Relaxed structures: In0.5Ga0.5As0.3125P0.6875/In0.25Ga0.75As on In0.25Al0.75As(001)

Each layer is strained to the substrate's lattice, and an alloy is one quasirandom cell.

Bulk In0.5Ga0.5As0.3125P0.6875, strained in its (001) plane (5 As, 8 Ga, 8 In and 11 P atoms), relaxed in r2SCAN+rVV10:
32
Lattice="8.1614 0 0 0 8.1614 0 0 0 11.3452" pbc="T T T"
Ga 0.032 4.125 0.737
Ga 4.054 4.113 0.742
Ga 4.09 8.126 0.725
In 8.15 8.126 0.726
P 6.115 4.19 1.986
P 2.052 4.092 2.089
P 6.003 8.042 2.089
As 2.152 8.159 2.201
In 6.084 2.063 3.411
Ga 6.039 6.084 3.425
Ga 2.082 2.126 3.462
Ga 2.113 6.043 3.487
As 8.142 6.121 4.73
As 0.094 2.031 4.85
P 4.093 6.015 4.845
As 3.991 2.14 4.969
Ga 4.096 4.162 6.331
In 8.145 4.119 6.373
In 0.04 8.112 6.407
In 4.048 8.079 6.37
P 6.001 4.096 7.721
P 6.116 0 7.838
As 2.156 4.197 7.831
P 2.053 8.043 7.957
In 2.079 2.037 9.321
In 6.074 2.089 9.274
Ga 2.078 6.123 9.336
In 6.088 6.085 9.285
P 0.097 6.012 10.642
P 8.144 2.157 10.752
P 3.989 6.119 10.75
P 4.093 2.041 10.86

A superlattice of the two layers (33 As, 31 Ga, 17 In and 15 P atoms), relaxed in r2SCAN:
96
Lattice="8.1614 0 0 0 8.1614 0 0 0 34.2765" pbc="T T T"
Ga 8.14 4.108 0.733
Ga 4.144 8.138 0.691
In 8.113 8.133 0.725
Ga 4.105 4.091 0.754
P 2.049 4.086 2.043
P 6.118 4.163 2.047
P 6.001 8.055 2.128
As 2.164 8.157 2.139
Ga 2.084 2.119 3.432
Ga 6.037 6.083 3.443
In 6.086 2.051 3.476
Ga 2.116 6.042 3.455
As 8.155 6.122 4.725
P 4.081 6.013 4.846
As 0.12 2.025 4.861
As 3.968 2.137 4.981
Ga 4.088 4.162 6.34
In 8.154 4.121 6.376
In 0.051 8.105 6.414
In 4.041 8.075 6.38
P 6.002 4.095 7.723
P 6.119 0.001 7.839
As 2.156 4.199 7.848
P 2.053 8.043 7.972
In 2.079 2.037 9.336
In 6.074 2.089 9.287
Ga 2.078 6.126 9.349
In 6.086 6.088 9.292
P 0.099 6.011 10.652
P 8.146 2.162 10.77
P 3.985 6.13 10.761
P 4.09 2.035 10.878
Ga 0.042 4.133 12.105
Ga 4.048 4.12 12.087
Ga 4.083 8.125 12.11
In 8.156 8.123 12.078
P 6.101 4.209 13.319
P 6.02 8.035 13.448
P 2.074 4.101 13.468
As 2.131 0 13.592
In 6.084 2.082 14.718
Ga 6.037 6.075 14.789
Ga 2.087 2.137 14.854
Ga 2.119 6.044 14.89
As 8.123 6.019 16.128
As 0.055 2.152 16.198
P 4.118 6.089 16.248
As 4.039 2.066 16.325
Ga 8.121 4.105 17.647
Ga 4.109 8.099 17.61
In 8.133 8.146 17.625
Ga 4.113 4.142 17.653
As 2.034 4.116 18.957
As 2.142 8.132 19.025
As 6.116 4.086 19.121
As 6.024 0.001 19.168
In 2.06 2.062 20.543
Ga 6.103 6.115 20.546
Ga 6.091 2.053 20.569
In 2.047 6.104 20.609
As 8.07 2.039 22.043
As 8.037 6.125 22.044
As 4.164 2.05 22.084
As 4.197 6.112 22.066
Ga 4.132 4.094 23.445
Ga 8.103 4.091 23.435
Ga 4.132 8.147 23.45
Ga 8.106 8.153 23.439
As 2.047 4.166 24.749
As 2.036 8.073 24.767
As 6.123 0.004 24.904
As 6.108 4.077 24.887
In 2.057 2.048 26.273
Ga 6.107 2.051 26.28
Ga 2.055 6.109 26.252
Ga 6.111 6.11 26.272
As 8.153 6.04 27.629
As 8.054 2.123 27.716
As 4.098 6.13 27.699
As 4.191 2.023 27.783
Ga 4.127 4.093 29.11
Ga 8.102 4.101 29.132
Ga 4.146 8.143 29.17
In 8.102 8.14 29.175
As 2.047 4.065 30.4
As 2.142 0.013 30.538
As 6.096 4.101 30.612
As 6.028 8.145 30.766
In 2.077 6.074 32.032
In 2.071 2.086 32.088
Ga 6.086 2.093 32.089
Ga 6.079 6.07 32.108
As 8.063 2.14 33.543
As 8.089 6.019 33.493
As 4.178 2.064 33.634
As 4.147 6.086 33.605
